Relaxed point defects in LiTa3O8 (P21/c)

Each is one defect in a periodic cell, named by the atoms that it adds and removes. Nearby atoms may have rearranged, and its site needn't be the most stable one. Unless it was free, the lattice is the bulk crystal's, which may come from another functional.

Ta in place of one O atom (Li8O63Ta25, charge -1), loosely relaxed in r2SCAN:
96
Lattice="7.4633 -5.0443 0.0059 7.4633 5.0443 0.0059 2.9227 0 14.5844" pbc="T T T"
O 2.446 -0.504 0.591
O 9.932 -0.509 0.58
O 6.119 -2.179 0.678
O 6.135 2.882 0.696
Li 8.809 -3.788 1.167
Ta 5.243 1.252 1.151
Li 8.918 1.271 1.189
Ta 12.608 1.276 1.172
O 7.031 0.337 1.406
O 14.455 0.36 1.466
O 3.557 2.139 1.492
O 10.988 2.184 1.489
O 8.504 -2.016 2.218
O 4.708 -0.396 2.25
Ta 6.784 -1.304 2.327
O 12.13 -0.409 2.261
O 8.507 3.063 2.281
Ta 10.392 -1.31 2.424
Ta 6.788 3.762 2.367
Ta 2.904 -1.159 2.501
O 5.748 -2.923 3.107
O 5.841 2.094 3.128
O 9.556 0.361 3.153
O 2.146 0.395 3.286
O 10.517 -2.12 4.147
O 6.837 -0.406 4.085
O 10.54 2.904 4.131
O 14.256 -0.452 4.164
O 7.809 -2.951 4.762
Ta 9.705 1.254 4.822
Ta 5.831 1.172 4.92
Ta 13.328 1.219 4.884
O 4.131 0.49 4.999
O 11.601 0.509 4.964
O 7.985 2.144 5.029
Ta 9.645 -3.673 5.077
Li 11.529 -1.252 5.746
O 9.162 -0.333 5.82
O 5.669 2.838 5.842
O 9.068 4.755 5.912
O 5.588 -2.292 5.974
Ta 7.36 -1.374 6.028
Li 3.742 -1.248 6.164
Ta 7.434 3.741 6.173
O 6.515 0.327 6.547
O 13.949 0.309 6.582
O 10.554 -3.042 6.736
O 10.216 2.024 6.719
Ta 9.437 -1.425 7.597
O 7.649 3.027 7.882
O 3.844 -0.422 8.008
O 11.376 -0.386 7.971
Li 14.056 1.142 8.439
Li 6.573 1.242 8.356
Ta 10.456 1.315 8.417
Ta 10.413 -3.783 8.593
O 12.259 -2.886 8.833
O 16.239 0.279 8.848
O 8.816 0.362 8.766
O 12.267 2.139 8.753
O 6.206 -0.511 9.478
Ta 4.489 -1.261 9.639
O 13.718 -0.525 9.6
O 9.908 2.889 9.576
O 9.925 -2.045 9.651
Ta 12.011 -1.251 9.735
Ta 7.97 -1.3 9.751
Ta 8.127 3.763 9.763
O 11.066 0.431 10.441
O 7.256 -2.959 10.473
O 3.566 0.414 10.468
O 7.319 2.112 10.487
O 12.025 -2.112 11.495
O 15.713 -0.392 11.453
O 8.299 -0.314 11.451
O 11.99 2.954 11.465
Ta 7.452 1.24 12.177
Ta 11.031 1.297 12.222
Ta 14.892 1.259 12.204
Ta 11.05 -3.765 12.273
O 9.33 -3.051 12.323
O 13.144 0.394 12.347
O 5.67 0.397 12.354
O 9.338 2.046 12.358
O 6.81 -2.145 13.096
O 14.275 -2.147 13.142
O 3.343 -0.352 13.187
O 10.819 -0.34 13.153
Li 8.978 -1.231 13.4
Li 8.935 3.787 13.442
Ta 5.149 -1.253 13.481
Ta 12.632 -1.248 13.471
O 11.686 -2.868 13.917
O 11.71 2.161 13.9
O 7.916 0.521 14.038
O 15.35 0.529 14.04

Ta in place of one O atom (Li8O63Ta25, charge -3), loosely relaxed in r2SCAN:
96
Lattice="7.4633 -5.0443 0.0059 7.4633 5.0443 0.0059 2.9227 0 14.5844" pbc="T T T"
Ta 4.342 -1.41 0.21
O 2.426 -0.46 0.485
O 9.924 -0.594 0.586
O 6.337 -2.084 0.681
O 6.165 2.895 0.704
Li 8.896 -3.797 1.008
Ta 12.718 1.244 0.973
Li 8.881 1.236 1.067
Ta 5.328 1.267 1.289
O 14.588 0.389 1.406
O 7.116 0.346 1.544
O 3.625 2.112 1.516
O 11.009 2.094 1.524
O 4.744 -0.464 2.243
O 12.196 -0.429 2.247
O 8.447 3.001 2.247
O 8.577 -2.091 2.303
Ta 6.77 3.851 2.31
Ta 2.791 -1.281 2.373
Ta 6.902 -1.33 2.429
Ta 10.458 -1.283 2.421
O 5.877 -2.948 3.124
O 9.608 0.324 3.208
O 2.138 0.38 3.21
O 5.863 2.09 3.168
O 10.561 -2.163 4.128
O 14.272 -0.419 4.146
O 10.483 2.852 4.125
O 6.83 -0.426 4.192
Ta 9.723 -3.791 4.896
Ta 13.319 1.221 4.9
Ta 9.724 1.257 4.881
O 7.959 -2.928 5.039
O 4.159 0.507 5.042
O 11.616 0.491 5.04
Ta 5.872 1.237 4.961
O 7.938 2.096 5.071
O 5.627 -2.187 5.837
O 9.078 -0.404 5.83
O 9.088 4.666 5.82
O 5.616 2.871 5.872
Li 3.755 -1.3 6.14
Ta 7.426 -1.286 6.181
Li 11.219 -1.275 6.19
Ta 7.435 3.756 6.198
O 6.503 0.332 6.621
O 13.973 0.351 6.581
O 10.175 -3.043 6.737
O 10.178 1.972 6.731
O 7.623 -2.06 7.872
O 3.837 -0.345 7.94
O 7.638 3.035 7.866
O 11.307 -0.344 7.994
Li 14.014 1.196 8.416
Ta 10.359 -3.792 8.465
Ta 10.347 1.261 8.477
Li 6.642 1.285 8.554
O 12.199 -2.861 8.725
O 12.211 2.185 8.674
O 8.71 -4.665 8.772
O 8.714 0.37 8.753
O 9.871 -2.118 9.544
O 6.216 -0.489 9.516
O 9.88 2.942 9.536
Ta 4.495 -1.239 9.597
O 13.685 -0.514 9.558
Ta 8.063 -1.334 9.743
Ta 11.967 -1.234 9.661
Ta 8.087 3.799 9.885
O 3.518 0.437 10.364
O 11.028 0.453 10.412
O 7.325 2.129 10.555
O 7.272 -2.746 10.677
O 11.986 -2.029 11.446
O 8.374 -0.359 11.375
O 15.703 -0.342 11.438
O 11.981 2.942 11.357
Ta 10.994 -3.808 12.221
O 5.55 0.479 12.172
Ta 11.045 1.314 12.249
Ta 7.416 1.099 12.26
O 9.324 1.987 12.32
O 9.296 -2.996 12.361
O 13.162 0.419 12.427
Ta 14.8 1.557 12.586
Li 9.306 -1.23 13.001
O 3.224 -0.321 13.105
Ta 5.221 -1.296 13.198
O 10.862 -0.327 13.167
O 6.813 2.758 13.176
Li 8.938 3.744 13.318
Ta 12.685 -1.266 13.405
O 11.682 -2.864 13.843
O 11.645 2.199 13.859
O 15.402 0.221 14.015
O 8.131 0.493 14.082

Ta in place of one O atom (Li8O63Ta25, charge +2, atomic moments summing to 0.7 μB), loosely relaxed in r2SCAN:
96
Lattice="7.4633 -5.0443 0.0059 7.4633 5.0443 0.0059 2.9227 0 14.5844" pbc="T T T"
O 2.484 -0.511 0.592
O 9.927 -0.506 0.597
O 6.148 -2.199 0.708
O 6.143 2.8 0.661
Ta 5.229 1.169 1.133
Ta 12.711 1.214 1.14
Li 8.873 -3.822 1.165
Li 8.874 1.218 1.18
O 14.513 0.294 1.379
O 7.03 0.294 1.456
O 3.577 2.109 1.482
O 11.043 2.114 1.491
O 12.192 -0.451 2.241
O 8.535 2.981 2.225
O 8.537 -2.044 2.277
O 4.703 -0.457 2.263
Ta 6.819 3.69 2.263
Ta 6.815 -1.355 2.378
Ta 2.965 -1.342 2.426
Ta 10.442 -1.32 2.392
O 5.886 -3.048 3.127
O 5.847 2.07 3.139
O 2.115 0.311 3.198
O 9.634 0.32 3.189
O 10.552 -2.169 4.119
O 14.334 -0.503 4.091
O 10.517 2.848 4.133
O 6.764 -0.526 4.179
Ta 9.742 -3.798 4.831
Ta 5.878 1.163 4.884
Ta 9.705 1.196 4.859
Ta 13.32 1.155 4.929
O 4.152 0.482 5.008
O 7.931 2.004 4.982
O 7.946 -3.009 5.071
O 11.616 0.438 5.111
O 9.076 -0.423 5.808
Li 10.826 -1.294 5.864
O 1.752 -0.299 5.935
O 5.562 2.777 5.917
Ta 7.583 3.842 5.852
O 5.648 -2.332 5.962
Li 3.795 -1.256 6.15
Ta 7.414 -1.336 6.185
O 6.514 0.297 6.585
O 10.211 -2.977 6.72
O 10.126 2.048 6.71
Ta 13.167 -1.099 7.552
O 7.547 3.072 7.818
O 7.69 -1.971 7.917
O 11.362 -0.22 7.913
O 3.894 -0.272 8.004
Ta 10.411 -3.727 8.407
Li 6.715 1.165 8.439
Ta 10.386 1.41 8.426
O 12.241 -2.714 8.661
Li 14.14 1.516 8.737
O 8.746 -4.592 8.769
O 8.778 0.427 8.772
O 12.199 2.259 8.755
O 13.654 -0.409 9.511
O 9.872 3.033 9.511
O 9.937 -2.035 9.599
O 6.261 -0.449 9.574
Ta 4.538 -1.15 9.696
Ta 8.123 3.874 9.711
Ta 8.144 -1.166 9.764
Ta 11.817 -1.153 9.864
O 3.588 0.515 10.424
O 10.984 0.531 10.435
O 7.336 -2.817 10.493
O 7.316 2.23 10.471
O 8.269 -0.293 11.426
O 15.702 -0.319 11.39
O 12.063 -2.109 11.496
O 11.993 2.999 11.454
Ta 14.887 1.324 12.197
Ta 7.413 1.357 12.169
Ta 11.034 -3.752 12.264
O 9.334 -3.013 12.341
O 5.681 0.437 12.345
O 13.14 0.43 12.318
Ta 11.032 1.371 12.28
O 9.318 2.066 12.349
O 6.821 -2.117 13.118
O 14.286 -2.101 13.14
O 10.822 -0.308 13.14
O 3.349 -0.335 13.169
Li 8.982 -1.217 13.445
Li 8.941 3.814 13.437
Ta 5.175 -1.197 13.472
Ta 12.61 -1.21 13.479
O 11.702 -2.839 13.904
O 11.715 2.209 13.908
O 7.908 0.519 13.998
O 15.372 0.524 14.006

Ta in place of one O atom (Li8O63Ta25, charge +4, atomic moments summing to 0.7 μB), loosely relaxed in r2SCAN:
96
Lattice="7.4633 -5.0443 0.0059 7.4633 5.0443 0.0059 2.9227 0 14.5844" pbc="T T T"
O 2.481 -0.506 0.603
O 9.941 -0.494 0.608
O 6.149 -2.221 0.721
O 6.164 2.798 0.68
Ta 5.234 1.156 1.117
Ta 12.697 1.194 1.137
Li 8.863 -3.828 1.166
Li 8.88 1.228 1.189
O 14.501 0.302 1.428
O 7.038 0.293 1.453
O 3.586 2.103 1.468
O 11.042 2.11 1.495
O 8.531 2.997 2.249
O 8.54 -2.055 2.284
O 4.708 -0.453 2.257
O 12.203 -0.459 2.271
Ta 6.808 3.682 2.278
Ta 6.823 -1.354 2.356
Ta 2.97 -1.346 2.421
Ta 10.452 -1.343 2.371
O 5.851 -3.039 3.164
O 2.124 0.311 3.195
O 9.65 0.307 3.175
O 5.848 2.072 3.161
O 10.559 -2.171 4.12
O 10.512 2.826 4.135
O 6.763 -0.555 4.181
O 14.411 -0.499 4.186
Ta 9.761 -3.788 4.808
Ta 9.807 1.132 4.837
Ta 5.881 1.104 4.853
Ta 13.385 1.186 4.91
O 4.151 0.464 5.003
O 7.952 1.923 4.953
O 7.932 -3.051 5.101
O 11.672 0.408 5.144
O 9.088 -0.436 5.804
Ta 7.767 3.681 5.77
Li 10.785 -1.33 5.863
O 1.814 -0.335 5.908
O 5.58 2.757 5.906
O 5.66 -2.343 5.974
Li 3.819 -1.254 6.164
Ta 7.425 -1.332 6.205
O 6.517 0.293 6.591
O 10.194 -2.992 6.71
O 10.077 2.068 6.708
Ta 13.142 -1.097 7.45
O 7.534 3.251 7.721
O 7.694 -1.976 7.93
O 11.396 -0.216 7.911
O 3.89 -0.249 8.013
Ta 10.382 -3.725 8.408
Ta 10.381 1.425 8.415
Li 6.644 1.151 8.458
O 12.235 -2.628 8.606
O 8.718 -4.572 8.765
O 8.78 0.436 8.767
Li 14.107 1.553 8.774
O 12.178 2.276 8.757
O 13.595 -0.476 9.408
O 9.842 3.038 9.495
O 9.954 -2.012 9.602
O 6.254 -0.442 9.579
Ta 4.523 -1.133 9.71
Ta 8.119 3.898 9.746
Ta 8.124 -1.147 9.771
Ta 11.759 -1.158 9.942
O 3.581 0.541 10.424
O 10.993 0.524 10.434
O 7.292 2.241 10.428
O 7.334 -2.809 10.497
O 8.267 -0.281 11.426
O 15.687 -0.304 11.387
O 12.058 -2.102 11.506
O 11.981 3.007 11.458
Ta 7.401 1.372 12.153
Ta 14.868 1.359 12.217
Ta 11.014 -3.764 12.292
O 9.323 -3.009 12.349
O 5.67 0.445 12.348
O 13.136 0.434 12.308
Ta 11.026 1.392 12.306
O 9.305 2.076 12.332
O 6.819 -2.102 13.136
O 14.277 -2.093 13.12
O 10.825 -0.301 13.139
O 3.332 -0.338 13.189
Li 8.987 -1.21 13.449
Ta 5.171 -1.179 13.484
Ta 12.611 -1.194 13.495
Li 8.931 3.805 13.463
O 11.696 -2.824 13.901
O 11.708 2.219 13.918
O 7.903 0.532 13.983
O 15.362 0.513 14.006

Ta in place of one O atom (Li8O63Ta25, charge +6, atomic moments summing to 0.7 μB), loosely relaxed in r2SCAN:
96
Lattice="7.4633 -5.0443 0.0059 7.4633 5.0443 0.0059 2.9227 0 14.5844" pbc="T T T"
Ta 4.544 -1.569 0.13
O 2.689 -0.744 0.438
O 10.069 -0.541 0.597
O 6.193 2.911 0.69
O 6.261 -2.184 0.77
Li 8.882 -3.745 1.133
Li 8.929 1.186 1.114
Ta 5.301 1.355 1.164
O 14.555 0.241 1.406
O 7.083 0.355 1.464
O 3.597 2.087 1.5
O 11.183 2.201 1.451
Ta 12.872 1.113 1.639
O 4.72 -0.526 2.087
O 8.558 -2.054 2.274
O 8.617 2.962 2.257
O 12.236 -0.54 2.356
Ta 10.4 -1.354 2.497
Ta 6.921 -1.202 2.462
Ta 6.894 3.651 2.483
Ta 2.875 -1.235 2.646
O 5.881 2.03 3.096
O 5.896 -2.929 3.195
O 9.655 0.328 3.185
O 2.095 0.371 3.189
O 10.551 -2.204 4.162
O 6.839 -0.408 4.196
O 14.33 -0.436 4.153
O 10.585 2.862 4.189
Ta 9.714 1.145 4.929
Ta 9.692 -3.796 4.988
O 4.131 0.474 4.999
Ta 5.825 1.217 4.992
O 7.978 2.098 5.032
O 7.939 -2.936 5.067
O 11.629 0.493 5.064
Ta 13.351 1.179 5.1
O 9.092 -0.413 5.839
O 9.101 4.647 5.84
O 5.617 -2.192 5.9
O 5.646 2.874 5.852
Li 3.777 -1.295 6.182
Ta 7.399 -1.287 6.184
Li 11.294 -1.293 6.204
Ta 7.481 3.684 6.193
O 6.483 0.345 6.612
O 13.997 0.283 6.657
O 10.191 1.988 6.73
O 10.184 -3.054 6.756
O 7.658 -2.036 7.858
O 7.67 2.997 7.907
O 11.342 -0.363 8.02
O 3.845 -0.347 8.03
Ta 10.462 1.288 8.423
Ta 10.403 -3.75 8.482
Li 6.527 1.286 8.453
Li 14.063 1.259 8.479
O 8.75 0.401 8.749
O 8.749 -4.699 8.82
O 12.19 -2.884 8.768
O 12.22 2.172 8.753
O 6.221 -0.501 9.538
O 9.837 -2.135 9.605
Ta 4.517 -1.218 9.633
Ta 8.133 -1.159 9.598
O 13.723 -0.518 9.618
O 9.891 2.892 9.592
Ta 12.015 -1.225 9.658
Ta 8.169 3.781 9.691
O 7.201 -2.92 10.327
O 3.531 0.406 10.491
O 11.015 0.378 10.466
O 7.248 2.132 10.473
O 8.18 -0.427 11.39
O 11.926 -2.097 11.479
O 15.718 -0.411 11.479
O 11.966 2.934 11.496
Ta 14.859 1.243 11.887
Ta 7.363 1.248 12.081
Ta 11.021 -3.695 12.201
Ta 11.026 1.217 12.219
O 5.593 0.385 12.335
O 9.209 -3.11 12.413
Li 9.47 -1.242 12.42
O 13.201 0.381 12.406
O 9.279 1.856 12.351
O 6.759 -2.197 13.084
O 10.888 -0.377 13.208
O 3.18 -0.304 13.235
O 6.871 2.797 13.185
Ta 4.795 -1.246 13.309
Li 8.949 3.584 13.276
Ta 12.677 -1.287 13.517
O 11.71 -2.903 13.897
O 11.625 2.132 13.908
O 7.964 0.268 14.112

Ta in place of one O atom (Li8O63Ta25, charge -2, atomic moments summing to 0.8 μB), loosely relaxed in r2SCAN:
96
Lattice="7.4633 -5.0443 0.0059 7.4633 5.0443 0.0059 2.9227 0 14.5844" pbc="T T T"
Ta 4.328 -1.446 0.156
O 2.431 -0.499 0.479
O 9.933 -0.585 0.59
O 6.318 -2.102 0.676
O 6.175 2.887 0.707
Li 8.898 -3.806 1.006
Ta 12.727 1.23 1.003
Li 8.868 1.231 1.051
Ta 5.333 1.276 1.276
O 14.586 0.374 1.41
O 7.106 0.336 1.536
O 3.624 2.11 1.508
O 11.008 2.093 1.512
O 4.722 -0.468 2.199
O 8.577 -2.092 2.293
O 12.205 -0.438 2.252
O 8.461 2.992 2.251
Ta 6.782 3.839 2.333
Ta 2.8 -1.292 2.392
Ta 6.902 -1.338 2.426
Ta 10.456 -1.286 2.423
O 5.873 -2.956 3.119
O 9.61 0.314 3.21
O 2.14 0.363 3.207
O 5.862 2.084 3.158
O 10.559 -2.176 4.122
O 14.281 -0.423 4.148
O 10.491 2.846 4.123
O 6.824 -0.435 4.182
Ta 9.722 -3.798 4.9
Ta 9.722 1.244 4.889
Ta 13.318 1.216 4.908
O 7.959 -2.932 5.036
O 4.16 0.505 5.037
O 11.616 0.487 5.042
Ta 5.872 1.232 4.962
O 7.943 2.092 5.069
O 5.627 -2.192 5.84
O 9.077 -0.406 5.829
O 9.091 4.662 5.821
O 5.622 2.866 5.872
Li 3.758 -1.301 6.141
Ta 7.425 -1.294 6.182
Li 11.226 -1.279 6.193
Ta 7.439 3.749 6.206
O 6.503 0.327 6.617
O 13.975 0.346 6.583
O 10.174 -3.045 6.733
O 10.177 1.967 6.732
O 7.626 -2.054 7.878
O 3.839 -0.34 7.942
O 7.644 3.037 7.877
O 11.305 -0.341 7.998
Li 14.012 1.199 8.413
Ta 10.36 -3.784 8.465
Ta 10.349 1.265 8.479
Li 6.638 1.289 8.555
O 12.194 -2.858 8.731
O 12.208 2.188 8.682
O 8.712 -4.663 8.779
O 8.712 0.37 8.763
O 9.863 -2.116 9.549
O 6.216 -0.496 9.526
O 9.883 2.946 9.547
Ta 4.491 -1.231 9.589
O 13.691 -0.508 9.564
Ta 8.071 -1.318 9.742
Ta 11.975 -1.226 9.661
Ta 8.095 3.813 9.888
O 3.513 0.435 10.371
O 11.027 0.455 10.412
O 7.321 2.138 10.555
O 7.275 -2.749 10.687
O 11.987 -2.019 11.449
O 8.362 -0.351 11.378
O 11.991 2.95 11.373
O 15.703 -0.332 11.453
Ta 11.006 -3.782 12.211
O 5.548 0.499 12.158
Ta 7.41 1.125 12.249
Ta 11.032 1.311 12.246
O 9.312 1.991 12.324
O 9.306 -2.988 12.354
O 13.162 0.437 12.431
Ta 14.823 1.544 12.557
Li 9.307 -1.22 12.979
O 3.232 -0.289 13.132
Ta 5.17 -1.265 13.191
O 10.863 -0.322 13.173
O 6.819 2.772 13.181
Li 8.945 3.755 13.321
Ta 12.685 -1.255 13.414
O 11.693 -2.854 13.845
O 11.625 2.21 13.847
O 15.415 0.248 14.019
O 8.108 0.475 14.088

Ta in place of one Li atom (Li7O64Ta25, charge +4), loosely relaxed in r2SCAN:
96
Lattice="7.4633 -5.0443 0.0059 7.4633 5.0443 0.0059 2.9227 0 14.5844" pbc="T T T"
O 2.401 -0.397 0.55
O 9.943 -0.557 0.599
O 6.169 -2.172 0.686
O 6.07 2.898 0.721
Ta 5.223 1.23 1.096
Li 8.842 1.229 1.1
Ta 12.676 1.301 1.121
Ta 8.954 -3.807 1.176
O 7.199 -4.656 1.414
O 6.99 0.335 1.405
O 3.398 2.061 1.421
O 11.003 2.173 1.409
O 8.494 -2.13 2.204
O 4.693 -0.438 2.247
O 8.525 3.039 2.248
O 12.242 -0.388 2.255
Ta 6.741 -1.257 2.398
Ta 6.781 3.651 2.432
Ta 2.973 -1.377 2.501
Ta 10.475 -1.144 2.46
O 2.075 0.41 3.023
O 5.833 -2.951 3.104
O 5.847 2.08 3.136
O 9.555 0.344 3.172
O 10.516 -2.195 4.026
O 6.813 -0.427 4.133
O 14.267 -0.422 4.105
O 10.543 2.85 4.137
Ta 9.696 -3.795 4.916
Ta 13.292 1.207 4.919
O 7.949 -2.933 5.018
O 4.116 0.489 4.971
O 11.586 0.48 5.004
Ta 5.836 1.198 4.966
Ta 9.662 1.172 4.977
O 7.951 2.096 5.036
O 9.073 4.652 5.713
O 5.61 -2.197 5.841
O 9.071 -0.426 5.812
O 5.626 2.854 5.847
Li 3.776 -1.29 6.174
Ta 7.383 -1.338 6.194
Li 11.279 -1.272 6.198
Ta 7.413 3.747 6.172
O 6.491 0.319 6.59
O 13.967 0.338 6.562
O 10.188 -3.046 6.684
O 10.188 1.971 6.727
O 7.66 -2.021 7.88
O 7.677 3.065 7.864
O 3.874 -0.322 8.007
O 11.354 -0.347 8.044
Ta 10.417 -3.733 8.428
Li 6.601 1.291 8.468
Ta 10.425 1.277 8.463
Li 14.067 1.263 8.464
O 12.234 2.182 8.738
O 8.763 -4.652 8.76
O 12.211 -2.864 8.771
O 8.759 0.381 8.768
O 9.894 -2.112 9.568
Ta 4.539 -1.234 9.629
O 6.246 -0.511 9.563
O 13.715 -0.518 9.592
O 9.904 2.932 9.564
Ta 8.153 -1.207 9.728
Ta 12.003 -1.222 9.695
Ta 8.166 3.841 9.721
O 3.527 0.426 10.434
O 7.328 -2.867 10.486
O 11.038 0.443 10.462
O 7.319 2.179 10.459
O 8.265 -0.343 11.422
O 15.742 -0.342 11.429
O 12.02 -2.085 11.547
O 12.012 2.99 11.493
Ta 11.065 -3.783 12.144
Ta 7.427 1.303 12.113
Ta 14.98 1.323 12.148
Ta 11.012 1.297 12.226
O 5.66 0.436 12.316
O 9.315 2.025 12.346
O 9.376 -3.008 12.353
O 13.186 0.447 12.383
O 6.851 -2.122 13.132
O 14.275 -2.148 13.136
O 3.371 -0.291 13.198
O 10.844 -0.334 13.18
Ta 5.162 -1.295 13.338
Li 8.987 -1.216 13.405
Ta 12.691 -1.141 13.398
Li 8.979 3.82 13.418
O 11.699 2.196 13.898
O 7.889 0.521 14.015
O 15.422 0.527 14.046
O 11.743 -2.912 14.056

Ta in place of one Li atom (Li7O64Ta25, charge +3, atomic moments summing to 0.8 μB), loosely relaxed in r2SCAN:
96
Lattice="7.4633 -5.0443 0.0059 7.4633 5.0443 0.0059 2.9227 0 14.5844" pbc="T T T"
O 2.387 -0.434 0.549
O 9.915 -0.576 0.581
O 6.158 -2.182 0.701
O 6.113 2.901 0.699
Ta 5.278 1.237 1.083
Li 8.836 1.23 1.1
Ta 12.689 1.261 1.126
Ta 9.005 -3.736 1.216
O 7.015 0.326 1.416
O 14.625 0.392 1.432
O 3.48 2.022 1.429
O 11.01 2.164 1.417
O 4.688 -0.429 2.239
O 12.221 -0.403 2.237
O 8.444 -2.085 2.287
O 8.521 3.044 2.259
Ta 6.698 -1.263 2.413
Ta 10.434 -1.21 2.431
Ta 6.787 3.702 2.414
Ta 2.972 -1.38 2.473
O 2.073 0.424 3.037
O 5.806 -2.952 3.131
O 5.854 2.095 3.127
O 9.611 0.366 3.181
O 10.508 -2.201 4.038
O 6.8 -0.418 4.149
O 14.267 -0.417 4.127
O 10.535 2.874 4.134
Ta 9.693 -3.795 4.915
Ta 5.833 1.223 4.945
Ta 9.668 1.18 4.938
Ta 13.292 1.212 4.938
O 7.947 -2.929 5.038
O 4.118 0.5 4.979
O 11.59 0.492 5.038
O 7.948 2.104 5.038
O 9.076 4.654 5.731
O 9.065 -0.409 5.813
O 5.609 -2.188 5.856
O 5.62 2.867 5.851
Li 3.784 -1.286 6.165
Ta 7.381 -1.309 6.19
Li 11.294 -1.264 6.208
Ta 7.415 3.75 6.169
O 6.485 0.341 6.588
O 13.974 0.34 6.583
O 10.189 -3.046 6.693
O 10.19 1.982 6.727
O 7.656 -2.008 7.878
O 7.672 3.062 7.866
O 3.875 -0.331 8.007
O 11.352 -0.349 8.033
Ta 10.423 -3.745 8.427
Ta 10.427 1.282 8.445
Li 6.598 1.289 8.469
Li 14.068 1.27 8.463
O 12.235 2.179 8.739
O 8.765 -4.656 8.763
O 12.214 -2.864 8.764
O 8.762 0.382 8.767
O 9.896 -2.113 9.563
Ta 4.543 -1.239 9.642
O 6.245 -0.509 9.564
O 13.712 -0.518 9.586
O 9.902 2.93 9.557
Ta 8.157 -1.212 9.72
Ta 12 -1.221 9.688
Ta 8.163 3.833 9.718
O 3.536 0.425 10.434
O 7.333 -2.868 10.48
O 11.04 0.435 10.456
O 7.319 2.174 10.459
O 8.265 -0.347 11.414
O 15.737 -0.345 11.422
O 12.017 -2.095 11.529
O 12.008 2.978 11.482
Ta 7.425 1.293 12.119
Ta 11.062 -3.791 12.158
Ta 11.014 1.303 12.218
Ta 14.964 1.319 12.151
O 9.373 -3.017 12.349
O 5.664 0.425 12.321
O 9.316 2.029 12.331
O 13.181 0.434 12.365
O 14.273 -2.151 13.127
O 6.842 -2.132 13.122
O 3.363 -0.316 13.175
O 10.836 -0.34 13.159
Ta 5.16 -1.285 13.383
Li 8.986 -1.227 13.41
Ta 12.673 -1.159 13.385
Li 8.977 3.815 13.408
O 11.703 2.173 13.891
O 11.745 -2.919 14.033
O 7.918 0.518 13.998
O 15.407 0.522 14.031
